Relaxed structures: Cu(001) on Ta2O5(110) (B-type pentoxide structure)

The metal film is strained to fit the substrate, and the learned potential PET-MAD placed it. DFT then relaxed the substrate's upper half and the film's two nearest planes, with the rest of the film rigid.

The substrate's slab alone (20 O and 8 Ta atoms), relaxed in r2SCAN+rVV10:
28
Lattice="5.5122 0 0 -1.5685 6.6522 0 0 0 26.8339" pbc="T T F"
O -0.274 4.627 5.5
O 0.276 0.993 5.628
Ta 0.214 2.833 6.097
O 2.724 0.577 6.55
O 1.899 3.075 6.663
Ta -0.492 6.116 6.748
O 4.558 2.713 7.479
O 3.505 5.5 7.644
Ta 2.895 1.831 7.968
O 0.696 5.204 8.106
O 1.092 0.965 8.439
O 3.882 0.627 9.082
O 2.566 3.295 9.241
Ta 2.202 5.169 9.203
Ta 0.146 1.119 10.227
O -0.124 2.958 10.177
O 4.007 5.627 10.222
O 1.281 5.306 10.94
O 1.683 1.063 11.292
Ta -0.528 4.467 11.387
O 4.392 0.755 11.743
O 3.33 3.564 11.882
Ta 2.853 0.144 12.632
O 0.467 3.209 12.716
O -0.37 5.695 12.822
Ta 2.157 3.432 13.263
O 2.087 5.272 13.744
O 2.643 1.638 13.87

The strained film alone (24 Cu atoms), relaxed in r2SCAN+rVV10:
24
Lattice="5.5122 0 0 -1.5685 6.6522 0 0 0 26.8339" pbc="T T F"
Cu 4.806 0.121 16.058
Cu 2.707 1.23 16.058
Cu 0.608 2.338 16.058
Cu 4.022 3.447 16.058
Cu 1.923 4.556 16.058
Cu -0.176 5.665 16.058
Cu 1 0.676 17.842
Cu 4.413 1.785 17.842
Cu 2.314 2.893 17.842
Cu 0.215 4.002 17.842
Cu 3.629 5.111 17.842
Cu 1.53 6.22 17.842
Cu 4.805 0.122 19.692
Cu 2.706 1.231 19.692
Cu 0.607 2.34 19.692
Cu 4.021 3.449 19.692
Cu 1.922 4.557 19.692
Cu -0.177 5.666 19.692
Cu 1 0.677 21.472
Cu 4.413 1.785 21.472
Cu 2.314 2.894 21.472
Cu 0.215 4.003 21.472
Cu 3.629 5.112 21.472
Cu 1.53 6.22 21.472
